Relaxed structures from a DFT study of interstitial H near the interface of amorphous Al2O3 on amorphous InGa3Zn2O8

They can include metastable forms and reference structures, such as a clean host or a free molecule. Learned potentials proposed many of the starting structures, and made any amorphous part.

A periodic cell (Al52Ga30HIn10O158Zn20, charge +1), relaxed in r2SCAN:
271
Lattice="11 0 0 0 11 0 0 0 25.3497" pbc="T T T"
Ga 8.377 3.897 0.229
O 7.908 9.421 0.237
O 0.289 9.902 0.278
In 2.508 3.916 0.429
Zn 3.583 0.676 0.696
O 5.618 7.194 0.694
Zn 7.676 0.411 0.77
Ga 9.608 9.098 0.941
Ga 5.561 5.25 1.023
Ga 3.449 7.375 1.011
O 3.697 5.495 1.097
O 5.778 3.237 1.204
O 8.939 5.456 1.16
O 1.528 7.727 1.174
In 10.985 6.19 1.255
O 8.98 2.8 1.604
O 3 2.311 1.663
Zn 10.932 2.861 1.7
O 3.304 10.075 1.706
O 0.371 0.981 1.768
Zn 1.441 9.723 1.903
O 9.005 10.573 2.149
O 6.293 0.379 2.157
O 0.796 4.461 2.312
O 9.871 7.797 2.329
Ga 6.031 2.116 2.613
O 6 5.539 2.838
Zn 8.304 6.411 2.78
O 3.937 7.81 2.79
O 7.255 8.019 3.061
Ga 10.304 0.387 3.188
Zn 8.711 3.666 3.28
Ga 2.824 2.024 3.45
Ga 5.627 7.321 3.386
Ga 3.845 9.851 3.442
In 7.288 10.034 3.467
O 0.387 9.831 3.603
O 0.944 6.716 3.848
O 4.645 2.549 3.86
O 7.28 2.464 3.928
Zn 4.774 4.587 3.941
Ga 10.711 8.075 3.968
O 2.857 0.342 4.093
Ga 1.264 4.81 4.076
O 10.008 1.887 4.277
O 8.718 5.24 4.301
Zn 2.779 7.141 4.336
O 5.42 9.744 4.375
O 1.757 2.954 4.571
O 3.1 5.224 4.677
O 8.677 10.695 4.914
O 2.955 8.919 5.035
Zn 1.614 10.361 5.137
Ga 8.301 1.533 5.206
O 5.171 7.228 5.196
Ga 5.474 2.445 5.57
O 5.897 4.255 5.634
O 10.024 8 5.636
O 0.515 4.703 5.819
Zn 10.689 2.917 5.883
Ga 4.616 8.86 5.99
O 6.64 1.13 6.086
In 7.807 4.993 6.214
Zn 4.794 5.857 6.431
O 8.74 2.87 6.496
In 2.427 3.864 6.541
Zn 10.747 6.331 6.602
O 4.031 2.433 6.734
In 9.121 9.581 6.689
O 0.549 10.301 6.683
O 4.53 10.457 6.991
O 7.083 9.166 7.193
O 0.948 2.456 7.44
Ga 6.311 10.816 7.392
O 9.191 5.734 7.489
O 1.344 7.063 7.455
O 3.626 5.093 7.75
O 6.315 6.007 7.656
Zn 1.496 0.582 7.781
O 4.212 8.056 7.795
Ga 0.854 8.751 7.767
O 8.847 0.258 8.069
Ga 4.438 1.929 8.45
In 8.038 2.224 8.481
O 10.115 8.864 8.476
O 6.125 1.183 8.688
Zn 2.888 6.713 8.701
Ga 3.856 9.799 8.68
In 6.184 7.828 8.775
O 3.147 0.75 8.908
O 2.019 9.558 8.889
Ga 5.462 4.834 8.958
O 7.134 4.001 9.106
Ga 0.371 2.744 9.217
Zn 8.78 5.135 9.259
O 9.649 3.223 9.521
O 5.499 9.719 9.611
O 0.252 0.877 9.705
O 4.509 3.303 9.663
O 1.629 3.964 9.798
Ga 9.596 10.924 9.77
Ga 9.512 7.912 9.924
O 4.862 6.307 9.96
O 7.789 7.321 9.978
Zn 1.909 0.061 10.381
O 10.079 6.235 10.362
Zn 6.301 0.245 10.562
O 8.21 0.994 10.552
O 2.119 6.953 10.605
Ga 3.088 3.355 10.817
O 9.812 9.479 10.989
In 0.776 5.42 11.153
O 3.008 9.817 11.312
O 2.451 1.772 11.528
In 9.136 2.581 11.649
Zn 7.859 6.306 11.733
Ga 4.447 6.37 11.761
Ga 2.209 8.306 11.892
O 5.317 1.037 12.042
O 0 3.524 11.968
O 3.522 4.687 12.036
O 8.237 4.46 12.144
O 6.094 6.891 12.408
Zn 3.68 0.178 12.521
O 10.294 1.089 12.823
Ga 1.075 1.573 12.802
Ga 9.866 9.108 12.841
O 3.504 7.476 12.968
O 8.519 7.834 12.959
O 0.649 8.337 12.995
O 0.63 5.647 13.274
Ga 6.183 1.875 13.39
O 1.967 0.079 13.491
Ga 6.756 8.239 13.524
O 8.029 2.118 13.615
O 5.99 3.688 13.649
Al 0.065 4.056 13.682
Zn 4.107 4.139 13.758
Al 7.831 4.087 13.825
O 6.58 10.035 13.755
O 1.293 2.857 14.074
Al 0.719 7.059 14.269
O 9.728 10.025 14.43
Ga 9.455 0.942 14.578
O 9.559 4.027 14.594
O 7.517 5.601 14.787
Al 3.759 7.5 14.804
O 4.223 5.706 15.008
O 5.525 1.363 15.099
O 5.785 7.616 15.076
O 3.38 9.305 15.072
Al 2.016 10.478 15.123
O 2.11 6.792 15.262
O 10.358 7.283 15.331
Al 6.495 10.848 15.289
O 3.313 3.428 15.494
Al 5.896 5.787 15.609
Al 8.797 6.492 15.721
Al 1.48 2.507 15.842
O 8.086 0.368 15.899
O 10.563 1.894 15.897
Al 2.578 5.129 15.877
Al 9.975 8.998 15.938
O 2.326 0.951 16.034
O 0.706 9.659 16.038
O 0.882 4.278 16.126
O 8.291 8.216 16.074
Al 4.82 2.697 16.152
Al 9.883 3.571 16.388
O 5.859 4.122 16.465
O 5.769 9.819 16.499
Al 6.613 8.219 16.709
Al 4.1 9.378 16.704
O 8.163 2.871 16.939
O 9.048 5.184 16.93
O 4.12 7.668 17.005
O 6.735 6.375 17.166
Al 7.379 4.415 17.348
Al 8.061 1.211 17.461
O 2.718 5.315 17.621
O 4.391 1.95 17.652
O 2.967 10.2 17.657
O 1.626 2.521 17.804
Al 1.206 9.624 17.768
Al 2.765 1.026 17.915
Al 2.96 6.99 18.141
O 10.263 9.109 18.107
O 10.383 3.455 18.218
Al 1.259 4.341 18.216
O 1.491 7.961 18.233
O 6.625 0.633 18.32
O 6.926 8.553 18.434
O 9.43 0.794 18.505
O 0.976 0.194 18.602
Al 0.003 1.793 18.554
O 0.21 5.736 18.578
Al 9.558 5.057 18.942
Al 7.338 6.85 18.901
Al 10.839 7.437 18.939
O 7.587 4.776 19.075
O 9.078 6.867 19.078
Al 5.22 1.574 19.2
Al 6.468 10.087 19.331
Al 9.514 10.216 19.358
O 3.5 0.944 19.669
O 4.851 9.355 19.699
O 3.558 6.811 19.777
O 1.96 4.231 20.026
O 6.031 2.931 20.137
O 6.067 6.463 20.09
O 0.532 1.875 20.275
O 8.007 10.005 20.251
Al 1.05 0.131 20.486
Al 6.254 4.717 20.495
O 5.812 0.478 20.617
Al 4.983 7.821 20.639
O 2.203 9.745 20.607
O 9.862 4.712 20.674
O 0.265 7.504 20.669
Al 3.877 10.49 20.675
Al 2.998 5.48 20.77
O 10.502 10.305 20.784
Al 1.374 3.041 21.215
O 4.445 4.64 21.415
Al 6.664 1.825 21.465
Al 0.113 5.839 21.524
Al 1.802 8.141 21.527
O 6.269 8.493 21.79
O 1.88 6.234 21.908
O 3.663 8.169 21.891
Al 7.64 9.532 21.925
O 8.334 2.355 21.972
O 7.269 4.894 22.032
Al 8.968 4.204 22.139
O 2.751 2.414 22.231
O 1.075 0.368 22.291
O 0.487 3.978 22.389
O 4.008 10.906 22.506
Al 4.199 3.341 22.596
Al 10.69 10.164 22.601
O 9.158 9.059 22.737
O 5.696 2.438 22.831
O 9.845 6.049 22.768
O 7.186 0.107 22.858
Al 2.55 0.795 23.043
O 0.889 8.806 23.04
Al 8.52 1.361 23.461
Al 6.739 5.775 23.459
O 5.059 6.417 23.469
Al 4.323 8.113 23.474
Al 9.33 7.487 23.565
Al 5.474 10.899 23.561
H 4.409 5.744 23.734
O 10.014 0.482 23.895
O 9.322 3.783 23.942
Al 0.092 3.976 24.069
O 7.632 7.157 24.062
O 5.484 9.235 24.233
O 4.118 3.656 24.341
O 2.996 8.04 24.625
O 2.151 0.561 24.705
Al 5.756 2.672 24.759
O 6.689 4.601 24.816
Al 1.138 8.39 24.783
O 5.113 0.973 24.901
O 7.574 1.951 24.859
O 0.972 5.185 24.99
O 10.342 7.704 25.005
O 0.56 2.609 25.09
Al 6.685 8.263 25.141
Al 0.443 0.761 25.236

A periodic cell (Al52Ga30HIn10O158Zn20, charge +1), relaxed in r2SCAN:
271
Lattice="11 0 0 0 11 0 0 0 25.3497" pbc="T T T"
Ga 8.374 3.936 0.245
O 7.859 9.379 0.22
O 0.283 9.931 0.303
In 2.575 3.787 0.497
Zn 7.517 0.322 0.711
Zn 3.639 0.581 0.661
O 5.582 7.196 0.732
Ga 9.57 9.121 0.933
Ga 5.525 5.228 0.959
Ga 3.466 7.349 1.002
O 3.661 5.452 1.113
O 5.764 3.178 1.202
O 9.043 5.478 1.164
O 1.527 7.742 1.188
In 0.014 6.273 1.344
O 8.95 2.847 1.629
O 3.038 2.17 1.686
O 3.288 10.017 1.702
O 0.328 1.008 1.78
Zn 10.874 2.881 1.755
Zn 1.423 9.732 1.937
O 8.959 10.575 2.133
O 6.231 0.328 2.184
O 0.907 4.459 2.174
O 9.838 7.843 2.336
Ga 6.001 2.076 2.617
O 5.997 5.495 2.793
Zn 8.297 6.395 2.77
O 3.916 7.768 2.799
O 7.245 7.984 3.087
Ga 10.252 0.378 3.191
Zn 8.643 3.652 3.322
Ga 5.617 7.269 3.366
Ga 3.84 9.793 3.439
Ga 2.833 1.954 3.469
In 7.271 10.001 3.476
O 0.362 9.836 3.613
O 0.888 6.676 3.747
O 7.246 2.418 3.942
O 4.63 2.528 3.874
Zn 4.782 4.565 3.927
Ga 1.279 4.767 4.01
Ga 10.686 8.078 3.974
O 2.86 0.279 4.112
O 9.973 1.889 4.275
O 8.687 5.237 4.312
Zn 2.738 7.102 4.313
O 5.404 9.699 4.383
O 1.728 2.925 4.513
O 3.08 5.195 4.633
O 8.682 10.672 4.908
O 2.926 8.861 5.037
Ga 8.28 1.502 5.224
O 5.162 7.181 5.186
Zn 1.606 10.321 5.154
Ga 5.474 2.421 5.572
O 5.888 4.236 5.63
O 10.026 7.981 5.643
O 0.505 4.694 5.752
Zn 10.647 2.93 5.888
Ga 4.602 8.814 5.985
O 6.622 1.088 6.09
In 7.785 4.985 6.234
Zn 4.782 5.834 6.44
O 8.714 2.847 6.509
In 2.409 3.854 6.509
Zn 10.743 6.303 6.597
O 4.011 2.42 6.715
In 9.117 9.569 6.705
O 0.53 10.282 6.689
O 4.511 10.422 6.976
O 7.081 9.149 7.192
O 0.929 2.465 7.426
O 1.349 7.041 7.42
Ga 6.283 10.786 7.415
O 9.206 5.681 7.493
O 3.594 5.076 7.734
O 6.307 5.986 7.661
Zn 1.461 0.578 7.776
O 4.208 8.026 7.798
Ga 0.847 8.721 7.765
O 8.846 0.243 8.093
Ga 4.414 1.925 8.436
In 8.035 2.214 8.512
O 10.11 8.806 8.458
O 6.107 1.189 8.68
Zn 2.865 6.683 8.707
Ga 3.839 9.777 8.668
In 6.179 7.816 8.777
O 3.127 0.733 8.874
O 2.008 9.526 8.891
Ga 5.471 4.819 8.98
O 7.142 3.997 9.122
Ga 0.376 2.746 9.214
Zn 8.788 5.13 9.282
O 9.66 3.223 9.544
O 5.506 9.735 9.572
O 0.255 0.875 9.692
O 4.494 3.297 9.65
O 1.617 3.964 9.82
Ga 9.586 10.949 9.803
Ga 9.508 7.909 9.933
O 4.864 6.294 9.965
O 7.784 7.316 9.975
Zn 1.915 0.048 10.367
O 10.069 6.234 10.387
Zn 6.29 0.262 10.557
O 8.204 1.025 10.564
O 2.1 6.93 10.602
Ga 3.083 3.353 10.824
O 9.808 9.486 10.983
In 0.752 5.399 11.202
O 3.026 9.803 11.288
O 2.451 1.749 11.495
In 9.166 2.61 11.684
Zn 7.861 6.319 11.744
Ga 4.455 6.366 11.769
Ga 2.207 8.299 11.87
O 5.32 1.041 12.047
O 3.545 4.676 12.039
O 0.011 3.542 12.067
O 8.212 4.469 12.139
O 6.095 6.914 12.41
Zn 3.685 0.168 12.511
O 10.297 1.054 12.802
Ga 1.073 1.55 12.774
Ga 9.873 9.126 12.844
O 3.504 7.483 12.957
O 8.523 7.853 12.959
O 0.649 8.347 12.981
O 0.685 5.661 13.303
Ga 6.196 1.873 13.396
O 1.98 0.053 13.475
Ga 6.762 8.255 13.535
O 8.043 2.119 13.617
O 5.999 3.685 13.669
Al 0.169 4.075 13.841
Zn 4.116 4.134 13.768
Al 7.839 4.103 13.829
O 6.587 10.051 13.767
O 1.383 2.792 14.037
Al 0.739 7.088 14.274
O 9.731 10.036 14.437
Ga 9.463 0.951 14.577
O 9.552 4.035 14.592
O 7.519 5.621 14.79
Al 3.773 7.52 14.788
O 4.225 5.722 15.002
O 5.538 1.373 15.109
O 5.789 7.632 15.086
O 3.414 9.315 15.086
Al 2.047 10.486 15.118
O 2.129 6.845 15.276
O 10.368 7.301 15.328
Al 6.503 10.857 15.305
O 3.329 3.449 15.513
Al 5.898 5.809 15.618
Al 8.807 6.51 15.716
Al 1.532 2.526 15.81
O 8.094 0.389 15.907
O 10.581 1.917 15.887
O 0.864 4.313 15.874
Al 2.567 5.16 15.856
Al 9.99 9.012 15.942
O 2.349 0.962 16.032
O 0.727 9.671 16.024
O 8.304 8.231 16.083
Al 4.84 2.715 16.156
Al 9.874 3.587 16.375
O 5.867 4.146 16.475
O 5.788 9.825 16.517
Al 6.632 8.231 16.734
Al 4.122 9.37 16.729
O 9.06 5.209 16.933
O 8.172 2.896 16.957
O 4.142 7.664 17.048
O 6.75 6.391 17.176
Al 7.385 4.447 17.357
Al 8.061 1.232 17.468
O 2.67 5.321 17.607
O 4.411 1.967 17.656
O 2.986 10.216 17.655
O 1.652 2.588 17.761
Al 1.23 9.643 17.751
Al 2.788 1.045 17.899
O 10.285 9.137 18.099
O 10.428 3.496 18.191
Al 2.959 6.991 18.161
O 1.501 7.981 18.226
O 6.637 0.643 18.336
Al 1.288 4.359 18.331
O 9.459 0.833 18.481
Al 0.026 1.819 18.503
O 6.947 8.565 18.461
O 1.002 0.228 18.566
O 0.222 5.758 18.588
Al 9.562 5.089 18.936
Al 7.349 6.862 18.927
Al 10.86 7.466 18.941
O 7.607 4.809 19.083
O 9.098 6.9 19.096
Al 5.238 1.589 19.205
Al 9.551 10.263 19.339
Al 6.482 10.089 19.368
O 3.498 0.974 19.666
O 4.838 9.372 19.681
O 3.518 6.82 19.814
O 6.063 2.941 20.135
O 1.961 4.28 20.083
O 6.052 6.469 20.089
O 0.571 1.909 20.221
O 8.057 10.084 20.235
Al 1.089 0.167 20.457
Al 6.248 4.73 20.521
O 5.811 0.491 20.63
O 2.219 9.771 20.603
O 9.866 4.737 20.671
O 0.336 7.503 20.668
Al 5.003 7.85 20.656
Al 3.894 10.518 20.669
O 10.545 10.33 20.766
Al 3.02 5.511 20.859
Al 1.407 3.024 21.224
O 4.461 4.622 21.403
Al 6.667 1.845 21.477
Al 0.116 5.856 21.503
Al 1.839 8.187 21.542
O 6.341 8.579 21.671
O 3.678 8.181 21.907
Al 7.712 9.566 21.898
O 8.351 2.35 21.985
O 7.29 4.891 22.038
O 1.869 6.213 22.032
Al 8.969 4.197 22.132
O 1.1 0.44 22.262
O 2.783 2.466 22.254
O 0.452 3.912 22.372
O 4.01 10.94 22.488
Al 10.73 10.21 22.586
Al 4.231 3.401 22.664
O 9.209 9.075 22.736
O 9.912 6.056 22.79
O 7.21 0.092 22.865
O 5.726 2.473 22.852
Al 2.575 0.837 23.041
O 0.924 8.871 23.047
Al 8.52 1.351 23.475
Al 6.676 5.775 23.455
O 5.093 6.377 23.463
Al 4.302 7.898 23.497
Al 5.478 10.787 23.514
Al 9.345 7.489 23.571
O 10.056 0.526 23.901
O 9.325 3.782 23.962
Al 0.076 3.903 24.031
H 1.506 5.742 24.064
O 7.675 7.118 24.069
O 5.441 9.142 24.175
O 4.113 3.475 24.43
O 2.943 7.975 24.625
O 2.152 0.587 24.703
Al 5.769 2.582 24.773
O 1.097 5.212 24.783
Al 1.139 8.461 24.798
O 5.196 0.846 24.896
O 7.587 1.922 24.879
O 6.72 4.606 24.86
O 10.376 7.716 25.008
Al 6.647 8.197 25.082
O 0.622 2.68 25.155
Al 0.453 0.783 25.265

A periodic cell (Al52Ga30HIn10O158Zn20, charge +1), relaxed in r2SCAN:
271
Lattice="11 0 0 0 11 0 0 0 25.3497" pbc="T T T"
Ga 8.426 4.044 0.237
O 7.887 9.359 0.235
O 0.298 9.909 0.283
In 2.37 3.945 0.564
Zn 3.596 0.683 0.681
Zn 7.64 0.306 0.759
O 5.652 7.161 0.791
Ga 9.604 9.09 0.934
Ga 5.549 5.22 1.013
Ga 3.416 7.346 1.023
O 5.695 3.163 1.147
O 3.681 5.467 1.14
O 8.94 5.561 1.186
O 1.509 7.739 1.207
In 10.98 6.226 1.292
O 8.909 2.9 1.605
O 2.978 2.3 1.664
Zn 10.843 2.851 1.728
O 3.298 10.1 1.711
O 0.323 0.989 1.767
Zn 1.439 9.734 1.907
O 8.982 10.556 2.147
O 6.264 0.348 2.151
O 0.797 4.44 2.308
O 9.869 7.828 2.357
Ga 6.002 2.09 2.593
O 5.999 5.471 2.835
Zn 8.328 6.453 2.841
O 3.918 7.812 2.783
O 7.241 8.011 3.126
Ga 10.276 0.369 3.198
Zn 8.631 3.702 3.305
Ga 5.613 7.272 3.322
Ga 3.839 9.852 3.442
Ga 2.808 2.013 3.455
In 7.267 10.026 3.488
O 0.389 9.843 3.612
O 0.937 6.702 3.834
O 7.25 2.44 3.912
O 4.631 2.535 3.853
Zn 4.76 4.57 3.957
Ga 10.73 8.087 3.985
O 2.85 0.339 4.104
Ga 1.257 4.8 4.085
O 9.99 1.896 4.258
O 8.706 5.254 4.34
Zn 2.781 7.131 4.34
O 5.401 9.774 4.395
O 1.74 2.944 4.574
O 3.085 5.21 4.681
O 8.688 10.697 4.905
O 2.938 8.914 5.031
Ga 8.294 1.534 5.198
O 5.132 7.215 5.151
Zn 1.612 10.367 5.152
Ga 5.466 2.43 5.564
O 5.891 4.239 5.641
O 10.042 8.003 5.65
O 0.509 4.7 5.824
Zn 10.681 2.913 5.879
Ga 4.608 8.852 5.975
O 6.638 1.119 6.079
In 7.791 4.991 6.252
Zn 4.789 5.868 6.418
O 8.734 2.865 6.491
In 2.423 3.857 6.55
Zn 10.745 6.326 6.615
O 4.023 2.422 6.73
In 9.129 9.587 6.695
O 0.544 10.3 6.693
O 4.522 10.45 6.988
O 7.091 9.168 7.189
O 0.94 2.457 7.442
Ga 6.301 10.808 7.386
O 9.195 5.73 7.506
O 1.35 7.058 7.455
O 6.309 6.02 7.64
O 3.635 5.09 7.745
Zn 1.488 0.582 7.79
O 4.217 8.05 7.783
Ga 0.855 8.744 7.771
O 8.861 0.261 8.072
Ga 4.437 1.924 8.448
In 8.039 2.218 8.481
O 10.117 8.857 8.479
O 6.125 1.178 8.681
Zn 2.894 6.712 8.702
Ga 3.854 9.793 8.675
In 6.189 7.83 8.774
O 3.146 0.746 8.906
Ga 5.451 4.835 8.941
O 2.021 9.55 8.893
O 7.131 4.006 9.064
Ga 0.37 2.747 9.223
Zn 8.783 5.133 9.277
O 9.646 3.222 9.525
O 5.499 9.718 9.604
O 0.257 0.879 9.71
O 4.511 3.3 9.658
O 1.632 3.967 9.795
Ga 9.599 10.927 9.777
Ga 9.513 7.912 9.93
O 4.864 6.307 9.953
O 7.791 7.315 9.974
Zn 1.915 0.061 10.384
O 10.082 6.237 10.374
Zn 6.3 0.244 10.56
O 8.209 0.996 10.551
O 2.127 6.954 10.605
Ga 3.092 3.357 10.815
O 9.812 9.482 10.991
In 0.783 5.422 11.157
O 3.016 9.817 11.312
O 2.454 1.774 11.524
In 9.141 2.579 11.655
Zn 7.863 6.31 11.738
Ga 4.451 6.374 11.757
Ga 2.215 8.308 11.894
O 5.32 1.04 12.039
O 0.005 3.526 11.969
O 3.528 4.689 12.033
O 8.237 4.46 12.137
O 6.097 6.902 12.4
Zn 3.687 0.178 12.523
O 10.3 1.089 12.822
Ga 1.08 1.578 12.8
Ga 9.871 9.111 12.846
O 3.509 7.477 12.967
O 8.523 7.839 12.956
O 0.654 8.339 12.994
O 0.636 5.651 13.275
Ga 6.187 1.879 13.387
O 1.973 0.083 13.486
Ga 6.76 8.247 13.522
O 8.033 2.12 13.612
O 5.995 3.692 13.643
Al 0.074 4.059 13.686
Zn 4.114 4.145 13.758
Al 7.836 4.091 13.822
O 6.587 10.044 13.75
O 1.306 2.86 14.071
Al 0.725 7.064 14.27
O 9.733 10.029 14.433
Ga 9.462 0.945 14.581
O 9.564 4.028 14.59
O 7.523 5.608 14.78
Al 3.766 7.506 14.806
O 4.231 5.711 15.006
O 5.531 1.37 15.097
O 5.793 7.623 15.072
O 3.391 9.313 15.064
Al 2.027 10.486 15.118
O 2.117 6.797 15.261
O 10.364 7.288 15.332
Al 6.502 10.855 15.286
O 3.321 3.435 15.496
Al 5.904 5.796 15.607
Al 8.802 6.499 15.72
Al 1.49 2.512 15.84
O 8.091 0.375 15.901
O 10.573 1.899 15.891
Al 2.584 5.135 15.877
Al 9.983 9.003 15.946
O 2.341 0.958 16.029
O 0.717 9.667 16.028
O 0.888 4.282 16.119
O 8.298 8.223 16.067
Al 4.829 2.704 16.154
Al 9.889 3.574 16.386
O 5.868 4.13 16.461
O 5.778 9.826 16.494
Al 6.625 8.229 16.707
Al 4.111 9.385 16.698
O 8.17 2.874 16.937
O 9.054 5.187 16.925
O 4.122 7.673 16.99
O 6.747 6.385 17.161
Al 7.388 4.42 17.344
Al 8.064 1.216 17.465
O 2.721 5.322 17.621
O 4.405 1.96 17.658
O 2.977 10.205 17.651
O 1.635 2.525 17.8
Al 1.217 9.63 17.756
Al 2.78 1.032 17.912
Al 2.962 7.002 18.131
O 10.265 9.115 18.087
O 10.393 3.458 18.215
Al 1.262 4.345 18.217
O 1.489 7.965 18.213
O 6.632 0.637 18.332
O 6.942 8.567 18.431
O 9.444 0.804 18.495
O 0.985 0.194 18.596
Al 0.015 1.798 18.552
O 0.211 5.739 18.577
Al 9.56 5.059 18.946
Al 7.343 6.863 18.899
Al 10.845 7.442 18.933
O 7.594 4.775 19.071
O 9.083 6.871 19.079
Al 5.233 1.577 19.21
Al 6.48 10.088 19.344
Al 9.533 10.227 19.346
O 3.506 0.945 19.665
O 4.859 9.361 19.698
O 3.546 6.844 19.77
O 1.951 4.237 20.024
O 6.063 6.468 20.067
O 6.041 2.928 20.162
O 8.031 10.037 20.242
O 0.544 1.871 20.271
Al 1.071 0.125 20.477
Al 6.255 4.728 20.484
O 5.811 0.491 20.638
O 2.222 9.735 20.603
O 9.864 4.707 20.678
Al 2.997 5.499 20.745
O 0.28 7.512 20.659
Al 4.997 7.828 20.652
Al 3.889 10.492 20.673
O 10.523 10.296 20.773
Al 1.379 3.04 21.215
O 4.453 4.643 21.319
Al 6.644 1.84 21.507
Al 0.121 5.847 21.509
Al 1.832 8.134 21.526
O 6.32 8.5 21.733
O 1.882 6.23 21.898
O 3.689 8.147 21.918
Al 7.672 9.528 21.904
O 8.32 2.345 22.014
O 7.261 4.896 22.028
O 2.777 2.407 22.214
Al 8.958 4.236 22.152
O 1.095 0.361 22.28
O 0.498 3.965 22.399
Al 4.191 3.394 22.522
O 4.012 10.904 22.494
Al 10.718 10.144 22.588
O 9.174 9.048 22.734
O 9.866 6.05 22.758
O 7.17 0.073 22.864
O 5.686 2.536 22.894
Al 2.565 0.793 23.032
O 0.909 8.799 23.04
Al 8.537 1.286 23.447
Al 6.652 5.76 23.453
Al 4.303 7.891 23.513
O 5.028 6.304 23.572
Al 9.32 7.471 23.567
Al 5.451 10.771 23.556
O 10.046 0.455 23.879
O 9.318 3.831 23.959
Al 0.089 3.998 24.07
H 4.123 4.938 24.139
O 7.646 7.089 24.074
O 3.875 3.969 24.203
O 5.448 9.126 24.224
O 2.155 0.605 24.7
O 2.963 8.001 24.655
O 5.117 0.945 24.846
Al 5.96 2.556 24.764
O 6.7 4.534 24.828
Al 1.131 8.385 24.787
O 7.637 1.834 24.869
O 0.922 5.219 25.016
O 10.338 7.715 25.007
O 0.531 2.631 25.116
Al 6.67 8.182 25.125
Al 0.442 0.769 25.235
